Relaxed crystal structures

Ge2Se3 (R-3m), relaxed in vdW-DF-cx:
{"group": "R-3m", "cell": {"a": 3.72, "c": 27.205}, "sites": [["Ge", "6c", 0, 0, 0.3969], ["Se", "3a", 0, 0, 0], ["Se", "6c", 0, 0, 0.217]]}

Bi2Ge3Se6 (R3m), relaxed in vdW-DF-cx:
{"group": "R3m", "cell": {"a": 3.951, "c": 60.712}, "sites": [["Bi", "3a", 0, 0, 0], ["Bi", "3a", 0, 0, 0.2668], ["Ge", "3a", 0, 0, 0.452], ["Ge", "3a", 0, 0, 0.5375], ["Ge", "3a", 0, 0, 0.7288], ["Se", "3a", 0, 0, 0.0841], ["Se", "3a", 0, 0, 0.1829], ["Se", "3a", 0, 0, 0.3623], ["Se", "3a", 0, 0, 0.6337], ["Se", "3a", 0, 0, 0.8066], ["Se", "3a", 0, 0, 0.905]]}

Bi2Ge3Se6 (R-3m), relaxed in vdW-DF-cx:
{"group": "R-3m", "cell": {"a": 4.037, "c": 57.939}, "sites": [["Ge", "3a", 0, 0, 0], ["Ge", "6c", 0, 0, 0.7215], ["Bi", "6c", 0, 0, 0.4496], ["Se", "6c", 0, 0, 0.3607], ["Se", "6c", 0, 0, 0.0817], ["Se", "6c", 0, 0, 0.8111]]}

Bi2Ge3Se6 (R3m), relaxed in r2SCAN:
{"group": "R3m", "cell": {"a": 3.984, "c": 63.957}, "sites": [["Bi", "3a", 0, 0, 0], ["Bi", "3a", 0, 0, 0.2701], ["Ge", "3a", 0, 0, 0.4529], ["Ge", "3a", 0, 0, 0.5401], ["Ge", "3a", 0, 0, 0.7294], ["Se", "3a", 0, 0, 0.0828], ["Se", "3a", 0, 0, 0.187], ["Se", "3a", 0, 0, 0.3596], ["Se", "3a", 0, 0, 0.6354], ["Se", "3a", 0, 0, 0.806], ["Se", "3a", 0, 0, 0.9108]]}

Ge2As2Se5 (P-3m1), relaxed in vdW-DF-cx:
{"group": "P-3m1", "cell": {"a": 3.853, "c": 15.526}, "sites": [["Ge", "2d", "1/3", "2/3", 0.1078], ["As", "2c", 0, 0, 0.3246], ["Se", "1a", 0, 0, 0], ["Se", "2d", "1/3", "2/3", 0.4159], ["Se", "2d", "1/3", "2/3", 0.7877]]}

As2Se3 (R-3m), relaxed in vdW-DF-cx:
{"group": "R-3m", "cell": {"a": 3.776, "c": 27.394}, "sites": [["As", "6c", 0, 0, 0.397], ["Se", "3a", 0, 0, 0], ["Se", "6c", 0, 0, 0.216]]}

Ge3As2Se6 (R-3m), relaxed in vdW-DF-cx:
{"group": "R-3m", "cell": {"a": 3.873, "c": 56.252}, "sites": [["Ge", "3a", 0, 0, 0], ["Ge", "6c", 0, 0, 0.2743], ["As", "6c", 0, 0, 0.4519], ["Se", "6c", 0, 0, 0.0877], ["Se", "6c", 0, 0, 0.1897], ["Se", "6c", 0, 0, 0.3626]]}
